Relaxed structures: R3m GeTe(11-20) on P3221 SiO2(10-11)

4 cells of GeTe(11-20) on 3 of SiO2(10-11), with [1-102] along [2-1-1-3]; the film is strained by +1.1% and −4.6% in the plane and +1.1% along its normal. The learned potential PET-MAD placed the film on the substrate, for up to three pairs of terminations. DFT then relaxed up to 6 Å on each side of the interface, with the rest of the substrate held and the rest of the film rigid, and the same atoms of each slab alone.

The interface (44 Ge, 108 O, 54 Si and 44 Te atoms), relaxed in r2SCAN+rVV10:
250
Lattice="2.437 6.8404 0 -12.185 6.8404 0 0 0 56" pbc="T T F"
O -8.968 6.982 7.103
O -4.094 6.982 7.103
O 0.78 6.982 7.103
O -6.568 5.485 7.249
O -1.694 5.485 7.249
O -9.005 12.325 7.249
Si -7.606 6.693 7.713
Si -2.732 6.693 7.713
Si 2.142 6.693 7.713
O -3.172 3.316 7.835
O -10.483 10.157 7.835
O -5.609 10.157 7.835
Si -6.869 4.304 8.292
Si -1.995 4.304 8.292
Si -9.306 11.144 8.292
O -11.675 7.887 8.447
O -6.801 7.887 8.447
O -1.927 7.887 8.447
Si -4.204 2.579 8.84
Si 0.67 2.579 8.84
Si -6.641 9.419 8.84
O -5.615 3.442 8.857
O -0.741 3.442 8.857
O -8.052 10.282 8.857
O -7.765 5.482 9.291
O -2.891 5.482 9.291
O -10.202 12.323 9.291
O -3.419 2.608 10.289
O -10.73 9.449 10.289
O -5.856 9.449 10.289
Si -8.576 5.924 10.681
Si -3.702 5.924 10.681
Si 1.172 5.924 10.681
O -8.772 7.538 10.66
O -3.898 7.538 10.66
O 0.976 7.538 10.66
O -5.158 5.261 10.883
O -0.284 5.261 10.883
O -7.595 12.101 10.883
Si -2.355 1.904 11.299
Si -9.666 8.745 11.299
Si -4.792 8.745 11.299
O -1.33 3.045 11.878
O -7.618 5.372 11.857
O -2.744 5.372 11.857
O -8.641 9.886 11.878
O -3.767 9.886 11.878
O -10.055 12.213 11.857
Si -6.179 4.657 12.005
Si -1.305 4.657 12.005
Si -8.616 11.497 12.005
O -10.51 8.105 12.515
O -5.636 8.105 12.515
O -0.762 8.105 12.515
O -5.636 5.041 13.473
O -0.762 5.041 13.473
O -8.073 11.881 13.473
Si -11.053 8.488 13.983
Si -6.179 8.488 13.983
Si -1.305 8.488 13.983
O -3.767 3.26 14.11
O 1.107 3.26 14.11
O -6.204 10.1 14.11
O -0.345 1.033 14.178
O -7.656 7.874 14.178
O -2.782 7.874 14.178
Si -4.701 4.455 14.655
Si 0.173 4.455 14.655
Si -7.138 11.295 14.655
O -10.093 7.877 15.132
O -5.219 7.877 15.132
O -0.345 7.877 15.132
O -8.641 5.65 15.2
O -3.767 5.65 15.2
O 1.107 5.65 15.2
Si -8.616 7.262 15.327
Si -3.742 7.262 15.327
Si 1.132 7.262 15.327
O -5.636 3.869 15.836
O -0.762 3.869 15.836
O -8.073 10.709 15.836
O -0.762 0.805 16.795
O -8.073 7.645 16.795
O -3.199 7.645 16.795
Si -6.179 4.253 17.305
Si -1.305 4.253 17.305
Si -8.616 11.093 17.305
O -6.204 5.864 17.431
O -1.33 5.864 17.431
O -8.641 12.705 17.431
O -2.782 3.638 17.5
O -10.093 10.478 17.5
O -5.219 10.478 17.5
Si -12.012 7.059 17.977
Si -7.138 7.059 17.977
Si -2.264 7.059 17.977
O -5.219 3.641 18.453
O -0.345 3.641 18.453
O -11.078 8.255 18.521
O -6.204 8.255 18.521
O -1.33 8.255 18.521
O -7.656 10.481 18.453
Si -3.742 3.026 18.648
Si -11.053 9.866 18.648
Si -6.179 9.866 18.648
O -8.073 6.474 19.158
O -3.199 6.474 19.158
O 1.675 6.474 19.158
O -3.199 3.41 20.116
O -10.51 10.25 20.116
O -5.636 10.25 20.116
Si -3.72 6.832 20.642
Si 1.106 6.78 20.64
Si -8.573 6.865 20.64
O -0.315 6.021 20.749
O -8.585 8.481 20.708
O -3.766 8.446 20.762
O -1.528 1.525 20.896
O -5.17 6.178 20.887
O -10.053 6.285 20.895
Si -4.71 9.643 21.282
Si -9.526 9.662 21.263
Si -2.404 2.789 21.38
O -2.724 6.242 21.769
O 2.115 6.223 21.776
O -7.601 6.262 21.781
O -8.586 10.859 21.774
O -6.226 3.978 21.892
O -1.415 3.934 21.951
Si -1.284 5.547 21.951
Si -6.155 5.593 22.031
Si -8.591 12.457 21.998
O -5.729 9.039 22.381
O -3.467 2.368 22.534
O -10.403 9.039 22.476
O -0.654 6.025 23.355
O -5.626 5.954 23.512
O -8.104 12.732 23.512
Si -6.201 9.532 23.833
Si -10.982 9.439 23.923
O -6.012 11.129 23.942
O 1.173 4.206 24.027
O -0.256 1.946 24.093
Si -3.803 2.643 24.093
O -7.75 9.2 24.145
O -3.827 4.234 24.401
O -2.782 8.849 24.532
Si 0.223 5.403 24.564
Si -9.372 5.469 24.562
O -8.415 6.761 24.733
Si -4.833 5.444 24.827
O -5.356 8.717 24.92
O -2.66 1.974 25.01
O 1.198 6.568 25.123
O -10.089 8.814 25.138
Si -8.559 8.289 25.203
Si -1.188 1.335 25.266
O -3.867 6.627 25.399
Si -3.923 8.25 25.525
O -0.753 4.842 25.7
O -5.881 4.989 25.983
O -7.536 11.849 25.984
Ge -1.949 4.579 27.02
Ge -1.005 2.202 27.51
Ge -10.354 5.93 27.519
Te -7.721 8.2 27.576
Ge -4.663 9.347 27.623
Te -10.347 11.384 27.781
Te -5.204 4.437 27.864
Te -0.773 7.65 28.016
Ge -9.189 9.629 29.479
Te -11.673 8.112 29.602
Ge -6.686 6.033 29.796
Ge 0.691 5.993 29.778
Te -6.648 11.404 29.766
Ge -4.215 2.472 29.896
Te -4.182 7.958 29.873
Te -1.733 4.592 30.004
Ge -0.525 2.747 31.752
Ge -10.248 6.072 31.831
Ge -5.482 9.522 31.877
Te -5.447 4.676 31.956
Ge -2.96 6.114 31.966
Te -7.827 8.025 31.994
Te -0.535 8.063 32.011
Te -10.236 11.432 32.028
Ge -4.231 2.705 34.029
Te -1.741 4.681 34.038
Ge -6.668 6.125 34.029
Ge 0.643 6.125 34.029
Te -11.489 8.101 34.038
Te -4.178 8.101 34.038
Ge -9.105 9.545 34.029
Te -6.615 11.521 34.038
Ge -0.575 2.705 36.141
Ge -10.323 6.125 36.141
Ge -3.012 6.125 36.141
Ge -5.449 9.545 36.141
Te -5.397 4.681 36.15
Te -7.834 8.101 36.15
Te -0.523 8.101 36.15
Te -10.271 11.521 36.15
Ge -4.231 2.705 38.252
Te -1.741 4.681 38.262
Ge -6.668 6.125 38.252
Ge 0.643 6.125 38.252
Te -11.489 8.101 38.262
Te -4.178 8.101 38.262
Ge -9.105 9.545 38.252
Te -6.615 11.521 38.262
Ge -0.575 2.705 40.364
Te -5.397 4.681 40.374
Ge -10.323 6.125 40.364
Ge -3.012 6.125 40.364
Te -7.834 8.101 40.374
Te -0.523 8.101 40.374
Ge -5.449 9.545 40.364
Te -10.271 11.521 40.374
Ge -4.231 2.705 42.476
Te -1.741 4.681 42.486
Ge -6.668 6.125 42.476
Ge 0.643 6.125 42.476
Te -11.489 8.101 42.486
Te -4.178 8.101 42.486
Ge -9.105 9.545 42.476
Te -6.615 11.521 42.486
Ge -0.694 2.731 44.448
Ge -10.442 6.151 44.448
Ge -3.131 6.151 44.448
Ge -5.568 9.571 44.448
Te -5.398 4.663 44.533
Te -7.835 8.083 44.533
Te -0.524 8.083 44.533
Te -10.272 11.503 44.533
Te -1.757 4.705 46.73
Te -11.505 8.126 46.73
Te -4.194 8.126 46.73
Te -6.631 11.546 46.73
Ge -4.261 2.868 46.95
Ge -6.698 6.288 46.95
Ge 0.613 6.288 46.95
Ge -9.135 9.708 46.95
Ge -0.729 2.836 48.57
Ge -10.477 6.256 48.57
Ge -3.166 6.256 48.57
Ge -5.603 9.676 48.57
Te -5.386 4.701 48.844
Te -7.823 8.121 48.844
Te -0.512 8.121 48.844
Te -10.26 11.542 48.844

The strained slab of R3m GeTe(11-20) alone (44 Ge and 44 Te atoms), relaxed in r2SCAN+rVV10:
88
Lattice="2.437 6.8404 0 -12.185 6.8404 0 0 0 34.56" pbc="T T F"
Te -5.354 4.704 6.724
Te -7.79 8.125 6.725
Te -0.479 8.125 6.726
Te -10.226 11.545 6.724
Ge -0.716 2.841 6.985
Ge -10.465 6.261 6.986
Ge -3.154 6.26 6.986
Ge -5.591 9.681 6.985
Ge -4.226 2.882 8.599
Ge -6.662 6.301 8.599
Ge 0.65 6.301 8.599
Ge -9.098 9.722 8.599
Te -1.735 4.715 8.817
Te -11.484 8.136 8.817
Te -4.173 8.136 8.817
Te -6.61 11.556 8.817
Te -5.355 4.667 10.992
Te -7.792 8.088 10.992
Te -0.482 8.088 10.991
Te -10.229 11.508 10.992
Ge -0.666 2.736 11.105
Ge -10.413 6.157 11.105
Ge -3.103 6.157 11.105
Ge -5.54 9.577 11.105
Ge -4.189 2.712 13.05
Ge -6.626 6.132 13.05
Ge 0.685 6.132 13.05
Ge -9.063 9.553 13.05
Te -1.699 4.688 13.059
Te -11.447 8.108 13.059
Te -4.136 8.108 13.059
Te -6.573 11.529 13.059
Ge -0.534 2.712 15.162
Te -5.355 4.688 15.171
Ge -10.282 6.132 15.162
Ge -2.971 6.132 15.162
Te -7.792 8.108 15.171
Te -0.481 8.108 15.171
Ge -5.408 9.553 15.162
Te -10.229 11.529 15.171
Ge -4.189 2.712 17.273
Te -1.699 4.688 17.283
Ge -6.626 6.132 17.273
Ge 0.685 6.132 17.273
Te -11.447 8.108 17.283
Te -4.136 8.108 17.283
Ge -9.063 9.553 17.273
Te -6.573 11.529 17.283
Ge -0.534 2.712 19.385
Te -5.355 4.688 19.395
Ge -10.282 6.132 19.385
Ge -2.971 6.132 19.385
Te -7.792 8.108 19.395
Te -0.481 8.108 19.395
Ge -5.408 9.553 19.385
Te -10.229 11.529 19.395
Ge -4.189 2.712 21.497
Te -1.699 4.688 21.507
Ge -6.626 6.132 21.497
Ge 0.685 6.132 21.497
Te -11.447 8.108 21.507
Te -4.136 8.108 21.507
Ge -9.063 9.553 21.497
Te -6.573 11.529 21.507
Ge -0.652 2.739 23.469
Ge -10.4 6.159 23.469
Ge -3.089 6.159 23.469
Ge -5.526 9.579 23.469
Te -5.356 4.67 23.554
Te -7.793 8.091 23.554
Te -0.482 8.091 23.554
Te -10.23 11.511 23.554
Te -1.715 4.713 25.751
Te -11.463 8.133 25.751
Te -4.152 8.133 25.751
Te -6.589 11.553 25.751
Ge -4.22 2.876 25.971
Ge -6.657 6.296 25.971
Ge 0.654 6.296 25.971
Ge -9.094 9.716 25.971
Ge -0.687 2.843 27.591
Ge -10.435 6.263 27.591
Ge -3.124 6.263 27.591
Ge -5.561 9.684 27.591
Te -5.345 4.709 27.865
Te -7.782 8.129 27.865
Te -0.471 8.129 27.865
Te -10.219 11.549 27.865

The interface (44 Ge, 108 O, 54 Si and 44 Te atoms), relaxed in r2SCAN+rVV10:
250
Lattice="2.437 6.8404 0 -12.185 6.8404 0 0 0 57.6" pbc="T T F"
O -0.618 2.595 7.134
O -7.929 9.435 7.134
O -3.055 9.435 7.134
Si -1.241 3.105 8.427
Si -8.552 9.945 8.427
Si -3.678 9.945 8.427
O -6.097 4.836 8.626
O -1.223 4.836 8.626
O -8.534 11.677 8.626
O -2.802 2.795 8.814
O -10.113 9.635 8.814
O -5.239 9.635 8.814
Si -6.719 5.871 9.589
Si -1.845 5.871 9.589
Si -9.156 12.712 9.589
O -11.034 7.322 9.685
O -6.16 7.322 9.685
O -1.286 7.322 9.685
O -0.416 2.668 9.822
O -7.727 9.509 9.822
O -2.853 9.509 9.822
Si -3.779 2.146 9.876
Si -11.091 8.986 9.876
Si -6.216 8.986 9.876
O -8.015 5.514 10.431
O -3.141 5.514 10.431
O 1.733 5.514 10.431
O -3.243 2.411 11.383
O -10.554 9.251 11.383
O -5.68 9.251 11.383
Si -8.625 5.906 11.905
Si -3.751 5.906 11.905
Si 1.123 5.906 11.905
O -5.261 5.304 12
O -0.387 5.304 12
O -8.641 7.499 12.008
O -3.767 7.499 12.008
O 1.107 7.499 12.008
O -7.698 12.145 12
Si -2.279 1.862 12.534
Si -9.59 8.702 12.534
Si -4.716 8.702 12.534
O -7.673 5.252 13.021
O -2.799 5.252 13.021
O -10.11 12.092 13.021
O -1.33 3.045 13.08
O -8.641 9.886 13.08
O -3.767 9.886 13.08
Si -6.179 4.657 13.206
Si -1.305 4.657 13.206
Si -8.616 11.497 13.206
O -10.51 8.105 13.716
O -5.636 8.105 13.716
O -0.762 8.105 13.716
O -5.636 5.041 14.675
O -0.762 5.041 14.675
O -8.073 11.881 14.675
Si -11.053 8.488 15.185
Si -6.179 8.488 15.185
Si -1.305 8.488 15.185
O -3.767 3.26 15.311
O 1.107 3.26 15.311
O -6.204 10.1 15.311
O -0.345 1.033 15.38
O -7.656 7.874 15.38
O -2.782 7.874 15.38
Si -4.701 4.455 15.856
Si 0.173 4.455 15.856
Si -7.138 11.295 15.856
O -10.093 7.877 16.333
O -5.219 7.877 16.333
O -0.345 7.877 16.333
O -8.641 5.65 16.401
O -3.767 5.65 16.401
O 1.107 5.65 16.401
Si -8.616 7.262 16.528
Si -3.742 7.262 16.528
Si 1.132 7.262 16.528
O -5.636 3.869 17.038
O -0.762 3.869 17.038
O -8.073 10.709 17.038
O -0.762 0.805 17.996
O -8.073 7.645 17.996
O -3.199 7.645 17.996
Si -6.179 4.253 18.506
Si -1.305 4.253 18.506
Si -8.616 11.093 18.506
O -6.204 5.864 18.633
O -1.33 5.864 18.633
O -8.641 12.705 18.633
O -2.782 3.638 18.701
O -10.093 10.478 18.701
O -5.219 10.478 18.701
Si -12.012 7.059 19.178
Si -7.138 7.059 19.178
Si -2.264 7.059 19.178
O -5.219 3.641 19.654
O -0.345 3.641 19.654
O -11.078 8.255 19.723
O -6.204 8.255 19.723
O -1.33 8.255 19.723
O -7.656 10.481 19.654
Si -3.742 3.026 19.849
Si -11.053 9.866 19.849
Si -6.179 9.866 19.849
O -8.073 6.474 20.359
O -3.199 6.474 20.359
O 1.675 6.474 20.359
O -3.199 3.41 21.318
O -10.51 10.25 21.318
O -5.636 10.25 21.318
O -0.362 6.107 21.834
Si 1.058 6.831 21.789
Si -8.585 6.889 21.838
Si -3.727 6.913 21.832
O -8.55 8.507 21.881
O -3.713 8.521 21.928
O -1.409 1.567 22.039
O -10.131 6.408 22.111
O -5.212 6.372 22.102
Si -9.492 9.682 22.443
Si -2.343 2.807 22.548
Si -4.641 9.727 22.483
O -6.091 4.077 22.9
O -2.729 6.289 22.947
O -8.571 10.923 22.906
O -1.356 3.989 23.009
O -7.66 6.227 22.972
Si -1.303 5.588 23.063
O 1.975 6.19 23.146
Si -6.157 5.657 23.216
Si -8.502 12.478 23.273
O -10.423 9.106 23.617
O -3.275 2.26 23.735
O -5.549 9.255 23.708
O -0.455 6.023 24.374
O -5.696 5.903 24.723
Si 1.102 5.892 24.723
O -10.565 5.962 24.773
O -7.66 8.956 25.143
Si -10.885 9.662 25.067
O -10.597 11.266 25.061
O -0.272 2.585 25.247
O -3.567 4.379 25.209
Si -6.168 9.577 25.174
Si -3.651 2.769 25.253
O -6.245 11.161 25.461
O -2.712 9.217 25.641
Si -4.531 5.555 25.83
O -3.544 6.835 25.822
O 1.541 6.971 25.762
Si -9.605 5.512 26.144
O -8.556 6.768 26.249
O -10.052 8.93 26.2
Si -1.035 1.652 26.349
O -2.586 2.109 26.269
O -5.235 8.855 26.26
Si -8.535 8.369 26.386
Si -3.735 8.295 26.501
O -7.94 8.976 27.738
O -0.316 1.679 27.75
Te -5.38 5.092 28.087
O -3.483 8.211 28.07
Ge -10.465 5.943 28.659
Te -10.312 11.425 29.025
Ge -3.233 6.696 29.14
Ge -0.701 2.662 29.31
Te -7.631 8.022 29.513
Te -0.528 7.977 29.482
Ge -5.456 9.693 29.552
Ge 0.721 6.116 31.132
Ge -9.206 9.729 31.14
Te -6.655 11.582 31.238
Te -11.5 8.081 31.275
Ge -4.101 2.695 31.369
Te -4.202 8.121 31.411
Te -1.75 4.707 31.463
Ge -6.74 6.222 31.71
Ge -0.577 2.821 33.262
Te -7.858 8.109 33.42
Ge -2.872 6.138 33.504
Te -0.561 8.121 33.483
Te -5.423 4.688 33.553
Ge -10.45 6.202 33.608
Ge -5.494 9.646 33.587
Te -10.266 11.479 33.571
Ge -4.255 2.706 35.601
Te -1.765 4.682 35.611
Ge -6.692 6.126 35.601
Ge 0.619 6.126 35.601
Te -11.513 8.102 35.611
Te -4.202 8.102 35.611
Ge -9.129 9.546 35.601
Te -6.639 11.522 35.611
Ge -0.599 2.706 37.713
Te -5.42 4.682 37.723
Ge -10.347 6.126 37.713
Ge -3.036 6.126 37.713
Te -7.857 8.102 37.723
Te -0.546 8.102 37.723
Ge -5.473 9.546 37.713
Te -10.294 11.523 37.723
Ge -4.255 2.706 39.825
Te -1.765 4.682 39.834
Ge -6.692 6.126 39.825
Ge 0.619 6.126 39.825
Te -11.513 8.102 39.834
Te -4.202 8.102 39.834
Ge -9.129 9.546 39.825
Te -6.639 11.522 39.834
Ge -0.599 2.706 41.937
Te -5.42 4.682 41.946
Ge -10.347 6.126 41.937
Ge -3.036 6.126 41.937
Te -7.857 8.102 41.946
Te -0.546 8.102 41.946
Ge -5.473 9.546 41.937
Te -10.294 11.523 41.946
Ge -4.255 2.706 44.049
Ge -6.692 6.126 44.049
Ge 0.619 6.126 44.049
Ge -9.129 9.546 44.049
Te -1.765 4.682 44.058
Te -11.513 8.102 44.058
Te -4.202 8.102 44.058
Te -6.639 11.522 44.058
Ge -0.718 2.732 46.02
Ge -10.466 6.153 46.02
Ge -3.155 6.153 46.02
Ge -5.592 9.573 46.02
Te -5.422 4.664 46.105
Te -7.859 8.085 46.105
Te -0.548 8.085 46.105
Te -10.296 11.505 46.105
Te -1.781 4.707 48.302
Te -11.529 8.127 48.302
Te -4.218 8.127 48.302
Te -6.655 11.547 48.302
Ge -4.285 2.869 48.522
Ge -6.722 6.29 48.522
Ge 0.589 6.29 48.522
Ge -9.159 9.71 48.522
Ge -0.752 2.837 50.142
Ge -10.5 6.257 50.142
Ge -3.189 6.257 50.142
Ge -5.626 9.678 50.142
Te -5.41 4.703 50.417
Te -7.847 8.123 50.417
Te -0.536 8.123 50.417
Te -10.284 11.543 50.417

The slab of P3221 SiO2(10-11) alone (108 O and 54 Si atoms), relaxed in r2SCAN+rVV10:
162
Lattice="2.437 6.8404 0 -12.185 6.8404 0 0 0 34.56" pbc="T T F"
O -0.618 2.595 6.835
O -7.929 9.435 6.835
O -3.055 9.435 6.835
Si -1.241 3.105 8.128
Si -8.552 9.945 8.128
Si -3.678 9.945 8.128
O -6.097 4.836 8.328
O -1.223 4.836 8.328
O -8.534 11.677 8.328
O -2.802 2.795 8.516
O -10.113 9.635 8.516
O -5.239 9.635 8.516
Si -6.719 5.871 9.29
Si -1.845 5.871 9.29
Si -9.156 12.712 9.29
O -11.034 7.322 9.386
O -6.16 7.322 9.386
O -1.286 7.322 9.386
O -0.416 2.668 9.524
O -7.727 9.509 9.524
O -2.853 9.509 9.524
Si -3.779 2.146 9.577
Si -11.091 8.986 9.577
Si -6.216 8.986 9.577
O -8.015 5.514 10.133
O -3.141 5.514 10.133
O 1.733 5.514 10.133
O -3.243 2.411 11.085
O -10.554 9.251 11.085
O -5.68 9.251 11.085
Si -8.625 5.906 11.607
Si -3.751 5.906 11.607
Si 1.123 5.906 11.607
O -5.261 5.304 11.702
O -0.387 5.304 11.702
O -8.641 7.499 11.71
O -3.767 7.499 11.71
O 1.107 7.499 11.71
O -7.698 12.145 11.702
Si -2.279 1.862 12.236
Si -9.59 8.702 12.236
Si -4.716 8.702 12.236
O -7.673 5.252 12.722
O -2.799 5.252 12.722
O -10.11 12.092 12.722
O -1.33 3.045 12.781
O -8.641 9.886 12.781
O -3.767 9.886 12.781
Si -6.179 4.657 12.908
Si -1.305 4.657 12.908
Si -8.616 11.497 12.908
O -10.51 8.105 13.418
O -5.636 8.105 13.418
O -0.762 8.105 13.418
O -5.636 5.041 14.376
O -0.762 5.041 14.376
O -8.073 11.881 14.376
Si -11.053 8.488 14.886
Si -6.179 8.488 14.886
Si -1.305 8.488 14.886
O -3.767 3.26 15.013
O 1.107 3.26 15.013
O -6.204 10.1 15.013
O -0.345 1.033 15.081
O -7.656 7.874 15.081
O -2.782 7.874 15.081
Si -4.701 4.455 15.558
Si 0.173 4.455 15.558
Si -7.138 11.295 15.558
O -10.093 7.877 16.035
O -5.219 7.877 16.035
O -0.345 7.877 16.035
O -8.641 5.65 16.103
O -3.767 5.65 16.103
O 1.107 5.65 16.103
Si -8.616 7.262 16.23
Si -3.742 7.262 16.23
Si 1.132 7.262 16.23
O -5.636 3.869 16.739
O -0.762 3.869 16.739
O -8.073 10.709 16.739
O -0.762 0.805 17.698
O -8.073 7.645 17.698
O -3.199 7.645 17.698
Si -6.179 4.253 18.208
Si -1.305 4.253 18.208
Si -8.616 11.093 18.208
O -6.204 5.864 18.334
O -1.33 5.864 18.334
O -8.641 12.705 18.334
O -2.782 3.638 18.403
O -10.093 10.478 18.403
O -5.219 10.478 18.403
Si -12.012 7.059 18.88
Si -7.138 7.059 18.88
Si -2.264 7.059 18.88
O -5.219 3.641 19.356
O -0.345 3.641 19.356
O -11.078 8.255 19.424
O -6.204 8.255 19.424
O -1.33 8.255 19.424
O -7.656 10.481 19.356
Si -3.742 3.026 19.551
Si -11.053 9.866 19.551
Si -6.179 9.866 19.551
O -8.073 6.474 20.061
O -3.199 6.474 20.061
O 1.675 6.474 20.061
O -3.199 3.41 21.019
O -10.51 10.25 21.019
O -5.636 10.25 21.019
O -0.457 6.335 21.529
Si -8.652 6.869 21.505
Si -3.791 6.882 21.51
Si 1.026 6.929 21.453
O -8.634 8.471 21.586
O -3.834 8.474 21.646
O -1.321 1.658 21.667
O -10.197 6.345 21.666
O -5.298 6.31 21.678
Si -9.568 9.639 22.182
Si -2.279 2.866 22.252
Si -4.741 9.676 22.26
O -1.248 4.075 22.572
O -8.645 10.894 22.646
O -6.165 4.04 22.666
Si -1.328 5.658 22.725
O -7.762 6.167 22.694
O -2.87 6.165 22.673
Si -6.22 5.623 22.802
O 1.919 6.205 22.778
Si -8.654 12.474 22.79
O -10.534 9.073 23.326
O -3.124 2.373 23.466
O -5.681 9.29 23.464
O -0.533 6.086 24.074
O -10.486 6.055 24.243
O -5.604 6.013 24.281
O -2.805 8.466 24.305
O -7.808 8.604 24.343
Si 1.006 5.919 24.489
O 1.489 4.425 24.688
Si -11.043 9.665 24.771
Si -3.901 2.42 25.02
O -0.4 2.566 24.958
O -3.808 4.139 25.042
Si -6.416 9.35 25.012
Si -4.315 5.584 25.116
O -6.285 11.071 25.123
Si -9.257 5.671 25.166
O 1.659 6.929 25.458
Si -3.603 8.338 25.73
O -2.697 1.738 25.837
Si -8.555 8.473 25.802
O -5.154 8.682 25.797
O -10.061 9.006 25.868
O -3.63 6.663 26.009
O -8.662 6.803 26.06
Si -1.113 1.62 26.179
O -7.401 9.288 26.532
O -2.556 9.268 26.482
O -0.505 1.797 27.559
